Relaxed crystal structures

Mg8O7(O2) (R-3m), relaxed in r2SCAN:
{"group": "R-3m", "cell": {"a": 6.037, "c": 15.39}, "sites": [["Mg", "6c", 0, 0, 0.2492], ["Mg", "18h", 0.1726, 0.8274, 0.088], ["O", "6c", 0, 0, 0.0462], ["O", "3b", 0, 0, 0.5], ["O", "9d", 0.5, 0, 0.5], ["O", "9e", 0.5, 0, 0]]}
